Relaxed structures: Pbcn V2C(110) on P63/mmc Ru(0001)

2 cells of V2C(110) on 11 of Ru(0001), with [1-10] along [5-4-10]; the film is strained by +0.2% and −5.0% in the plane and +1.8% along its normal. The learned potential PET-MAD placed the film on the substrate, for up to three pairs of terminations. DFT then relaxed up to 6 Å on each side of the interface, with the rest of the substrate held and the rest of the film rigid, and the same atoms of each slab alone.

The interface (32 C, 66 Ru and 64 V atoms), relaxed in r2SCAN+rVV10:
162
Lattice="-1.3496 7.0126 0 -9.4471 -2.3375 0 0 0 40.32" pbc="T T F"
Ru -9.446 -0.78 7.37
Ru -6.747 -0.78 7.37
Ru -4.048 -0.78 7.37
Ru -8.097 1.557 7.37
Ru -5.398 1.557 7.37
Ru -2.698 1.557 7.37
Ru -9.446 3.895 7.37
Ru -6.747 3.895 7.37
Ru -4.048 3.895 7.37
Ru -1.349 3.895 7.37
Ru -2.698 6.232 7.37
Ru -8.097 -1.558 9.423
Ru -9.447 0.78 9.423
Ru -6.748 0.779 9.423
Ru -4.049 0.78 9.423
Ru -1.349 0.779 9.423
Ru -8.097 3.117 9.423
Ru -5.398 3.117 9.423
Ru -2.699 3.117 9.423
Ru -6.748 5.455 9.423
Ru -4.049 5.455 9.423
Ru -1.349 5.455 9.423
Ru -9.448 -0.78 11.574
Ru -6.749 -0.78 11.574
Ru -4.049 -0.78 11.574
Ru -8.098 1.557 11.574
Ru -5.399 1.557 11.574
Ru -2.7 1.557 11.574
Ru -9.448 3.895 11.574
Ru -6.749 3.895 11.574
Ru -4.049 3.895 11.574
Ru -1.35 3.895 11.574
Ru -2.7 6.232 11.574
Ru -8.114 -1.552 13.714
Ru -9.444 0.769 13.707
Ru -6.751 0.776 13.729
Ru -4.059 0.771 13.717
Ru -1.35 0.795 13.697
Ru -8.104 3.119 13.73
Ru -5.42 3.113 13.687
Ru -2.709 3.109 13.707
Ru -6.765 5.437 13.71
Ru -4.053 5.47 13.686
Ru -1.351 5.456 13.707
Ru -6.767 -0.794 15.802
Ru -4.082 -0.798 15.827
Ru -2.696 1.544 15.828
Ru -5.386 1.614 15.827
Ru -9.456 3.927 15.829
Ru -4.12 3.915 15.764
Ru -1.322 3.884 15.757
Ru -2.709 6.282 15.772
Ru -9.489 -0.763 15.936
Ru -8.113 1.55 15.869
Ru -6.742 3.867 15.87
Ru -2.789 3.247 17.799
Ru -1.478 5.402 17.823
Ru -6.567 0.724 17.874
Ru -4.059 0.748 17.944
Ru -4.006 5.428 17.854
Ru -8.104 -1.348 18.047
Ru -8.097 3.114 17.978
Ru -6.883 5.383 18.006
Ru -9.645 0.792 18.115
Ru -1.327 0.698 18.172
Ru -5.398 2.991 18.642
V -7.81 1.25 19.649
V -9.9 4.054 19.634
V -2.787 1.993 19.655
V -5.314 5.485 19.723
V -2.506 4.638 20.312
V -9.692 -0.668 20.417
V -5.064 0.615 20.381
V -7.275 3.616 20.427
V -7.036 -1.086 21.097
V -2.336 0.036 21.223
V -4.746 3.174 21.183
V -9.446 2.009 21.343
C -4.187 5.082 21.291
C -8.319 0.364 21.381
C -3.629 1.545 21.404
C -8.949 3.973 21.363
C -5.741 -0.056 22.205
C -0.998 1.091 22.225
C -6.387 3.435 22.227
C -1.7 4.577 22.22
V -6.948 1.484 22.309
V -2.214 2.622 22.31
V -10.655 4.172 22.294
V -5.904 5.387 22.27
V -9.067 -0.17 23.144
V -8.092 3.831 23.138
V -3.38 4.953 23.123
V -4.369 1.012 23.15
V -6.426 -0.77 24.015
V -1.706 0.387 24.021
V -10.215 1.995 24.026
V -5.496 3.165 24.023
C -8.125 -0.404 24.931
C -3.407 0.763 24.926
V -7.619 1.551 24.859
V -2.897 2.716 24.866
C -8.816 3.079 24.924
C -4.092 4.246 24.924
V -9.951 4.677 24.888
V -5.231 5.843 24.872
C -5.559 -0.921 25.835
C -0.835 0.248 25.835
C -6.235 2.605 25.829
C -1.511 3.774 25.829
V -9.801 -0.15 25.896
V -5.078 1.019 25.896
V -7.438 4.137 25.892
V -2.714 5.306 25.892
V -7.248 -0.561 26.742
V -2.524 0.607 26.742
V -9.575 2.531 26.733
V -4.852 3.7 26.733
V -6.965 1.909 27.624
V -2.242 3.078 27.624
V -10.718 4.658 27.632
V -5.995 5.826 27.632
C -7.995 -1.248 28.521
C -3.271 -0.079 28.521
V -9.131 0.345 28.467
V -4.407 1.514 28.467
C -8.66 2.284 28.508
C -3.937 3.453 28.508
V -8.144 4.235 28.479
V -3.42 5.404 28.479
C -6.064 1.744 29.437
C -1.34 2.913 29.437
C -6.759 5.276 29.428
C -2.036 6.444 29.428
V -6.616 -0.197 29.478
V -1.893 0.972 29.478
V -10.324 2.526 29.478
V -5.601 3.695 29.478
V -8.757 -1.808 30.314
V -4.034 -0.639 30.314
V -7.764 2.107 30.306
V -3.04 3.276 30.306
V -9.924 0.388 31.274
V -5.2 1.557 31.274
V -7.487 4.655 31.252
V -2.763 5.824 31.252
V -7.383 -0.107 32.008
V -2.659 1.062 32.008
V -9.598 3.046 31.976
V -4.875 4.215 31.976
C -8.504 1.475 32.169
C -3.78 2.644 32.169
C -9.186 4.979 32.173
C -4.463 6.147 32.173
V -4.846 -0.715 32.938
V -0.123 0.454 32.938
V -6.985 2.468 32.866
V -2.261 3.637 32.866
C -5.992 0.83 32.997
C -1.269 1.999 32.997
C -6.492 4.386 32.991
C -1.768 5.554 32.991

The strained slab of Pbcn V2C(110) alone (32 C and 64 V atoms), relaxed in r2SCAN+rVV10:
96
Lattice="-1.3496 7.0126 0 -9.4471 -2.3375 0 0 0 26.88" pbc="T T F"
V -7.595 0.631 6.699
V -2.865 1.791 6.695
V -10.552 4.282 6.855
V -5.821 5.454 6.854
V -5.214 0.619 7.617
V -0.492 1.788 7.616
V -7.228 3.385 7.551
V -2.5 4.558 7.553
C -9.013 3.949 8.102
C -4.287 5.115 8.1
V -7.177 -1.12 8.243
V -2.454 0.048 8.242
V -9.507 2.045 8.342
V -4.787 3.213 8.339
C -8.421 0.416 8.439
C -3.697 1.587 8.436
V -6.008 5.382 9.226
V -1.286 6.551 9.228
C -6.485 3.43 9.338
C -1.761 4.598 9.339
C -5.829 -0.065 9.361
C -1.107 1.104 9.361
V -7.04 1.48 9.429
V -2.318 2.649 9.428
V -8.275 3.841 10.125
V -3.552 5.009 10.125
V -9.134 -0.128 10.223
V -4.41 1.041 10.221
V -6.526 -0.752 11.099
V -1.803 0.417 11.1
V -5.603 3.209 11.093
V -0.879 4.378 11.094
V -7.725 1.591 11.937
V -3.001 2.76 11.936
C -8.226 -0.367 12.011
C -3.503 0.802 12.011
C -8.909 3.123 11.971
C -4.185 4.292 11.971
V -10.048 4.711 11.962
V -5.324 5.88 11.962
C -5.659 -0.887 12.907
C -0.935 0.282 12.907
C -6.335 2.638 12.9
C -1.611 3.807 12.9
V -5.178 1.052 12.967
V -0.454 2.221 12.967
V -7.538 4.17 12.964
V -2.814 5.339 12.964
V -7.348 -0.528 13.814
V -2.624 0.641 13.814
V -9.675 2.564 13.805
V -4.952 3.733 13.805
V -4.745 -1.153 14.704
V -0.021 0.016 14.704
V -7.065 1.942 14.696
V -2.342 3.111 14.696
V -9.231 0.378 15.538
V -4.507 1.547 15.538
C -8.095 -1.214 15.593
C -3.371 -0.045 15.593
C -8.76 2.317 15.58
C -4.037 3.486 15.58
V -8.244 4.268 15.55
V -3.52 5.437 15.55
V -6.716 -0.164 16.549
V -1.992 1.005 16.549
C -6.164 1.777 16.508
C -1.44 2.946 16.508
V -5.701 3.729 16.549
V -0.977 4.897 16.549
C -6.859 5.309 16.5
C -2.136 6.478 16.5
V -8.857 -1.774 17.386
V -4.133 -0.606 17.386
V -7.864 2.141 17.377
V -3.14 3.309 17.377
V -5.3 1.59 18.346
V -0.576 2.759 18.346
V -7.587 4.688 18.324
V -2.863 5.857 18.324
V -9.698 3.079 19.047
V -4.975 4.248 19.047
V -7.482 -0.074 19.08
V -2.759 1.095 19.08
C -8.603 1.509 19.24
C -3.88 2.677 19.24
C -9.286 5.012 19.245
C -4.562 6.181 19.245
V -7.085 2.502 19.937
V -2.361 3.67 19.937
V -4.946 -0.682 20.009
V -0.223 0.487 20.009
C -6.092 0.863 20.069
C -1.369 2.032 20.069
C -6.592 4.419 20.063
C -1.868 5.588 20.063

The interface (32 C, 66 Ru and 64 V atoms), relaxed in r2SCAN+rVV10:
162
Lattice="-1.3496 7.0126 0 -9.4471 -2.3375 0 0 0 40.32" pbc="T T F"
Ru -9.446 -0.78 7.364
Ru -6.747 -0.78 7.364
Ru -4.048 -0.78 7.364
Ru -8.097 1.557 7.364
Ru -5.398 1.557 7.364
Ru -2.698 1.557 7.364
Ru -9.446 3.895 7.364
Ru -6.747 3.895 7.364
Ru -4.048 3.895 7.364
Ru -1.349 3.895 7.364
Ru -2.698 6.232 7.364
Ru -8.097 -1.558 9.416
Ru -9.447 0.78 9.416
Ru -6.748 0.779 9.416
Ru -4.049 0.78 9.416
Ru -1.349 0.779 9.416
Ru -8.097 3.117 9.416
Ru -5.398 3.117 9.416
Ru -2.699 3.117 9.416
Ru -6.748 5.455 9.416
Ru -4.049 5.455 9.416
Ru -1.349 5.455 9.416
Ru -9.448 -0.78 11.567
Ru -6.749 -0.78 11.567
Ru -4.049 -0.78 11.567
Ru -8.098 1.557 11.567
Ru -5.399 1.557 11.567
Ru -2.7 1.557 11.567
Ru -9.448 3.895 11.567
Ru -6.749 3.895 11.567
Ru -4.049 3.895 11.567
Ru -1.35 3.895 11.567
Ru -2.7 6.232 11.567
Ru -8.104 -1.569 13.686
Ru -9.448 0.784 13.688
Ru -6.745 0.782 13.688
Ru -4.053 0.777 13.723
Ru -1.369 0.77 13.685
Ru -8.094 3.117 13.696
Ru -5.404 3.118 13.704
Ru -2.705 3.098 13.706
Ru -6.732 5.434 13.697
Ru -1.358 5.448 13.71
Ru -4.042 5.452 13.718
Ru -6.708 -0.8 15.725
Ru -9.505 -0.793 15.752
Ru -8.099 1.603 15.786
Ru -5.401 1.591 15.826
Ru -9.429 3.852 15.814
Ru -4.056 3.878 15.802
Ru -1.363 3.886 15.82
Ru -2.662 6.288 15.842
Ru -4.053 -0.789 15.852
Ru -2.687 1.525 15.889
Ru -6.782 3.885 15.904
Ru -8.122 -1.483 17.761
Ru -9.379 0.687 17.81
Ru -6.811 0.692 17.801
Ru -3.908 5.397 17.857
Ru -4.09 0.817 17.982
Ru -2.791 3.088 17.98
Ru -5.39 3.303 18.006
Ru -6.877 5.432 17.971
Ru -1.351 5.424 17.981
Ru -8.102 2.993 18.475
Ru -1.32 0.724 18.643
V -5.843 1.756 19.721
V -5.095 6.084 19.682
V -1.114 3.271 19.755
V -9.588 4.585 19.802
V -8.04 0.351 20.255
V -3.292 1.654 20.383
C -2.909 3.573 20.403
V -2.373 5.497 20.368
C -2.179 0.058 20.473
C -7.584 2.331 20.455
V -7 4.303 20.465
C -6.907 -1.218 20.636
V -4.526 3.745 21.447
C -9.651 0.606 21.467
V -0.765 1.024 21.473
C -4.952 1.792 21.481
V -9.219 2.527 21.497
C -10.441 4.099 21.509
C -5.652 5.365 21.489
V -5.559 -0.173 21.609
V -2.878 -0.559 22.336
V -6.698 2.177 22.346
V -1.985 3.34 22.341
V -7.697 -1.789 22.427
V -8.786 0.37 23.242
V -4.076 1.551 23.253
V -6.35 4.605 23.251
V -1.646 5.76 23.252
V -6.203 -0.081 24.104
V -1.467 1.099 24.072
C -2.667 2.627 24.145
V -8.534 3.04 24.108
V -3.811 4.225 24.087
C -3.346 6.161 24.144
C -7.388 1.455 24.151
C -8.051 4.974 24.164
V -8.379 -1.78 25.124
V -3.655 -0.611 25.124
C -9.536 -0.194 25.057
C -4.812 0.975 25.057
V -6.015 2.508 25.12
C -10.209 3.294 25.063
V -1.292 3.676 25.12
C -5.486 4.462 25.063
V -8.153 0.901 25.961
V -3.429 2.07 25.961
V -7.175 4.822 25.97
V -2.451 5.99 25.97
V -5.543 0.279 26.852
V -0.82 1.448 26.852
V -9.296 3.028 26.86
V -4.572 4.197 26.86
V -7.715 -1.302 27.697
V -2.991 -0.133 27.697
V -6.709 2.593 27.701
V -1.986 3.761 27.701
C -7.235 0.637 27.757
C -2.511 1.806 27.757
C -7.911 4.124 27.764
C -3.187 5.293 27.764
C -9.38 -1.059 28.666
C -4.656 0.11 28.666
V -8.904 0.882 28.698
V -4.18 2.051 28.698
C -10.048 2.474 28.657
C -5.324 3.643 28.657
V -6.527 5.172 28.701
V -1.804 6.341 28.701
V -8.656 3.564 29.549
V -3.932 4.733 29.549
V -6.362 0.465 29.554
V -1.639 1.634 29.554
V -8.53 -1.274 30.467
V -3.807 -0.105 30.467
V -6.019 2.997 30.453
V -1.296 4.166 30.453
C -7.101 -0.162 31.302
C -2.378 1.007 31.302
C -7.761 3.365 31.301
C -3.038 4.534 31.301
V -8.224 1.43 31.376
V -3.5 2.599 31.376
V -7.263 5.302 31.425
V -2.539 6.471 31.425
V -5.652 0.915 32.143
V -0.929 2.084 32.143
V -9.486 3.595 32.226
V -4.762 4.763 32.226
C -9.26 -1.831 32.47
C -4.537 -0.662 32.47
C -9.857 1.643 32.475
C -5.134 2.812 32.475
V -7.78 -0.793 32.996
V -3.057 0.375 32.996
V -6.908 3.137 33.005
V -2.184 4.306 33.005

The strained slab of Pbcn V2C(110) alone (32 C and 64 V atoms), relaxed in r2SCAN+rVV10:
96
Lattice="-1.3496 7.0126 0 -9.4471 -2.3375 0 0 0 26.88" pbc="T T F"
V -5.835 1.824 6.829
V -1.112 2.995 6.829
V -9.721 4.718 6.832
V -4.999 5.89 6.832
C -6.862 -1.287 7.315
C -2.139 -0.117 7.315
C -7.648 2.23 7.253
C -2.925 3.401 7.253
V -8.018 0.306 7.644
V -3.294 1.476 7.644
V -7.105 4.125 7.684
V -2.383 5.295 7.684
V -9.258 2.487 8.415
V -4.534 3.656 8.416
V -5.564 -0.225 8.48
V -0.841 0.944 8.48
C -10.414 4.072 8.528
C -5.691 5.24 8.527
C -9.759 0.549 8.552
C -5.035 1.718 8.552
V -7.633 -1.824 9.357
V -2.91 -0.655 9.358
V -6.821 2.124 9.372
V -2.098 3.293 9.372
V -8.884 0.387 10.287
V -4.16 1.556 10.288
V -6.412 4.612 10.275
V -1.689 5.781 10.275
V -6.274 -0.07 11.116
V -1.55 1.099 11.116
V -8.607 3.06 11.14
V -3.884 4.229 11.14
C -7.47 1.459 11.185
C -2.746 2.628 11.185
C -8.133 4.994 11.174
C -3.41 6.163 11.174
C -9.612 -0.188 12.086
C -4.889 0.98 12.086
V -6.092 2.513 12.149
C -10.286 3.299 12.093
V -1.368 3.682 12.149
C -5.562 4.468 12.093
V -8.456 -1.774 12.153
V -3.732 -0.606 12.153
V -8.229 0.907 12.991
V -3.506 2.075 12.991
V -7.251 4.827 12.999
V -2.528 5.996 12.999
V -5.62 0.285 13.881
V -0.896 1.453 13.881
V -9.372 3.033 13.889
V -4.649 4.202 13.889
V -7.792 -1.296 14.726
V -3.068 -0.128 14.726
V -6.786 2.598 14.73
V -2.062 3.767 14.73
C -7.311 0.642 14.786
C -2.588 1.811 14.786
C -7.988 4.13 14.794
C -3.264 5.299 14.794
C -9.456 -1.054 15.696
C -4.733 0.115 15.696
V -8.98 0.887 15.728
V -4.257 2.056 15.728
C -10.124 2.479 15.686
C -5.401 3.648 15.686
V -6.604 5.178 15.731
V -1.88 6.346 15.731
V -6.439 0.47 16.583
V -1.715 1.639 16.583
V -8.732 3.569 16.579
V -4.009 4.738 16.579
V -8.607 -1.268 17.497
V -3.883 -0.099 17.497
V -6.096 3.002 17.483
V -1.372 4.171 17.483
C -7.178 -0.157 18.332
C -2.454 1.012 18.332
C -7.838 3.37 18.33
C -3.114 4.539 18.33
V -8.3 1.436 18.405
V -3.577 2.604 18.405
V -7.34 5.307 18.454
V -2.616 6.476 18.454
V -5.729 0.921 19.172
V -1.006 2.089 19.172
V -9.562 3.6 19.256
V -4.839 4.769 19.256
C -9.337 -1.826 19.499
C -4.613 -0.657 19.499
C -9.934 1.648 19.504
C -5.211 2.817 19.504
V -7.857 -0.788 20.025
V -3.133 0.381 20.025
V -6.984 3.143 20.034
V -2.261 4.311 20.034

The interface (32 C, 66 Ru and 64 V atoms), relaxed in r2SCAN+rVV10:
162
Lattice="-1.3496 7.0126 0 -9.4471 -2.3375 0 0 0 40.32" pbc="T T F"
Ru -9.446 -0.78 7.344
Ru -6.747 -0.78 7.344
Ru -4.048 -0.78 7.344
Ru -8.097 1.557 7.344
Ru -5.398 1.557 7.344
Ru -2.698 1.557 7.344
Ru -9.446 3.895 7.344
Ru -6.747 3.895 7.344
Ru -4.048 3.895 7.344
Ru -1.349 3.895 7.344
Ru -2.698 6.232 7.344
Ru -8.097 -1.558 9.396
Ru -9.447 0.78 9.396
Ru -6.748 0.779 9.396
Ru -4.049 0.78 9.396
Ru -1.349 0.779 9.396
Ru -8.097 3.117 9.396
Ru -5.398 3.117 9.396
Ru -2.699 3.117 9.396
Ru -6.748 5.455 9.396
Ru -4.049 5.455 9.396
Ru -1.349 5.455 9.396
Ru -9.448 -0.78 11.548
Ru -6.749 -0.78 11.548
Ru -4.049 -0.78 11.548
Ru -8.098 1.557 11.548
Ru -5.399 1.557 11.548
Ru -2.7 1.557 11.548
Ru -9.448 3.895 11.548
Ru -6.749 3.895 11.548
Ru -4.049 3.895 11.548
Ru -1.35 3.895 11.548
Ru -2.7 6.232 11.548
Ru -8.096 -1.544 13.677
Ru -9.463 0.782 13.674
Ru -6.748 0.778 13.696
Ru -4.07 0.769 13.667
Ru -1.353 0.769 13.671
Ru -8.115 3.106 13.682
Ru -5.399 3.096 13.674
Ru -2.695 3.137 13.682
Ru -6.751 5.471 13.689
Ru -4.066 5.456 13.697
Ru -1.374 5.456 13.689
Ru -2.757 1.559 15.714
Ru -6.734 3.898 15.722
Ru -9.442 -0.787 15.77
Ru -4.085 -0.721 15.832
Ru -8.121 1.526 15.777
Ru -9.534 3.941 15.776
Ru -4.092 3.887 15.807
Ru -1.351 3.962 15.835
Ru -2.719 6.189 15.843
Ru -6.752 -0.784 15.851
Ru -5.388 1.533 15.867
Ru -8.138 3.205 17.726
Ru -1.408 0.839 17.765
Ru -2.708 3.05 17.803
Ru -9.519 0.76 17.872
Ru -5.51 3.091 17.925
Ru -6.74 5.364 17.898
Ru -4.147 5.409 17.939
Ru -8.224 -1.637 17.975
Ru -6.878 0.841 17.963
Ru -1.526 5.335 18.613
Ru -4.185 0.755 18.751
C -8.237 4.358 19.452
C -2.668 1.875 19.55
C -3.316 5.316 19.743
V -6.323 -0.798 19.924
C -7.527 0.697 19.855
V -8.568 2.286 19.865
V -3.942 3.427 19.883
V -1.532 0.251 19.983
V -1.273 2.92 20.539
C -10.312 2.572 20.63
C -5.713 3.762 20.599
V -5.122 5.627 20.602
C -4.838 0.26 20.692
V -6.028 1.812 20.689
V -9.811 4.494 20.703
C -9.594 -0.941 20.759
V -3.441 1.37 21.512
V -8.225 0.156 21.616
V -7.354 4.107 21.566
V -2.551 5.188 21.615
V -5.581 -0.457 22.504
V -0.851 0.679 22.536
V -9.422 2.315 22.485
V -4.708 3.469 22.477
V -6.802 1.869 23.295
V -2.064 3.028 23.283
V -4.389 6.165 23.299
C -7.292 -0.087 23.392
C -2.583 1.084 23.35
C -8 3.388 23.376
C -3.295 4.535 23.383
V -9.116 4.995 23.352
C -9.442 -1.794 24.319
C -4.712 -0.623 24.294
V -8.983 0.153 24.348
V -4.256 1.318 24.329
C -10.142 1.735 24.287
C -5.418 2.898 24.283
V -6.608 4.44 24.351
V -1.899 5.603 24.361
V -6.423 -0.257 25.198
V -1.699 0.911 25.198
V -8.75 2.835 25.189
V -4.027 4.004 25.189
V -8.544 -2.051 26.087
V -3.82 -0.882 26.087
V -6.141 2.213 26.079
V -1.417 3.382 26.079
V -8.313 0.632 26.924
V -3.589 1.801 26.924
V -7.307 4.526 26.929
V -2.583 5.695 26.929
C -7.159 -0.954 26.992
C -2.436 0.214 26.992
C -7.833 2.571 26.984
C -3.109 3.739 26.984
V -5.769 0.091 27.922
C -9.976 0.877 27.882
V -1.046 1.26 27.922
C -5.253 2.045 27.882
V -9.501 2.817 27.921
V -4.777 3.986 27.921
C -10.651 4.397 27.898
C -5.927 5.566 27.898
V -7.916 -1.515 28.771
V -3.193 -0.347 28.771
V -6.946 2.419 28.774
V -2.222 3.588 28.774
V -9.113 0.641 29.682
V -4.39 1.809 29.682
V -6.612 4.885 29.726
V -1.888 6.054 29.726
C -7.015 -1.729 30.527
C -2.291 -0.56 30.527
V -6.463 0.215 30.49
V -1.74 1.384 30.49
C -7.683 1.741 30.502
C -2.96 2.91 30.502
V -8.825 3.335 30.577
V -4.102 4.503 30.577
C -9.828 0.095 31.505
C -5.104 1.264 31.505
V -8.662 -1.5 31.598
V -3.938 -0.331 31.598
V -6.348 2.806 31.612
V -1.624 3.975 31.612
C -10.508 3.58 31.684
C -5.785 4.749 31.684
V -8.355 1.156 32.253
V -3.632 2.325 32.253
V -7.561 5.198 32.298
V -2.838 6.367 32.298
V -9.024 3.228 33.008
V -4.3 4.397 33.008
V -6.122 0.602 33.055
V -1.399 1.771 33.055

The strained slab of Pbcn V2C(110) alone (32 C and 64 V atoms), relaxed in r2SCAN+rVV10:
96
Lattice="-1.3496 7.0126 0 -9.4471 -2.3375 0 0 0 26.88" pbc="T T F"
C -7.542 0.966 6.792
C -2.818 2.135 6.792
C -8.457 4.411 6.792
C -3.734 5.58 6.792
V -6.586 -0.707 6.941
V -1.863 0.462 6.941
V -8.709 2.476 6.891
V -3.985 3.644 6.891
C -5.049 0.311 7.618
C -0.325 1.479 7.618
C -5.746 3.818 7.618
C -1.023 4.987 7.618
V -6.173 1.871 7.798
V -1.449 3.04 7.798
V -10.052 4.56 7.819
V -5.328 5.729 7.819
V -8.351 0.21 8.487
V -3.627 1.379 8.487
V -7.435 4.131 8.513
V -2.711 5.3 8.513
V -5.789 -0.395 9.488
V -1.065 0.773 9.488
V -9.536 2.391 9.493
V -4.812 3.56 9.493
V -7.946 -1.939 10.333
V -3.223 -0.771 10.333
V -6.949 1.944 10.31
V -2.225 3.113 10.31
C -7.487 -0.001 10.365
C -2.764 1.168 10.365
C -8.149 3.48 10.379
C -3.425 4.649 10.379
C -4.896 -0.534 11.293
V -9.159 0.23 11.336
C -0.172 0.634 11.293
V -4.435 1.399 11.336
C -5.574 2.992 11.287
C -0.851 4.16 11.287
V -6.769 4.527 11.351
V -2.045 5.695 11.351
V -6.59 -0.168 12.199
V -1.866 1 12.199
V -8.917 2.924 12.19
V -4.194 4.093 12.19
V -8.711 -1.962 13.089
V -3.987 -0.793 13.089
V -6.308 2.302 13.081
V -1.584 3.471 13.081
V -8.48 0.721 13.926
V -3.756 1.89 13.926
V -7.473 4.615 13.93
V -2.75 5.784 13.93
C -7.326 -0.866 13.993
C -2.602 0.303 13.993
C -8 2.659 13.986
C -3.276 3.828 13.986
V -5.936 0.18 14.924
V -1.212 1.349 14.924
C -5.419 2.134 14.884
V -9.668 2.906 14.923
C -0.696 3.303 14.884
V -4.944 4.075 14.923
C -6.094 5.654 14.9
C -1.371 6.823 14.9
V -8.083 -1.427 15.773
V -3.36 -0.258 15.773
V -7.112 2.508 15.775
V -2.389 3.677 15.775
V -9.28 0.729 16.683
V -4.556 1.898 16.683
V -6.778 4.974 16.727
V -2.055 6.143 16.727
C -7.182 -1.64 17.528
C -2.458 -0.472 17.528
V -6.63 0.304 17.492
V -1.907 1.473 17.492
C -7.85 1.83 17.503
C -3.126 2.999 17.503
V -8.992 3.423 17.578
V -4.269 4.592 17.578
C -5.271 1.352 18.507
C -0.547 2.521 18.507
V -8.829 -1.411 18.599
V -4.105 -0.242 18.599
V -6.514 2.895 18.614
V -1.791 4.064 18.614
C -5.951 4.838 18.686
C -1.228 6.007 18.686
V -8.522 1.245 19.255
V -3.798 2.414 19.255
V -7.728 5.287 19.299
V -3.005 6.455 19.299
V -9.19 3.317 20.009
V -4.467 4.486 20.009
V -6.289 0.691 20.057
V -1.566 1.859 20.057
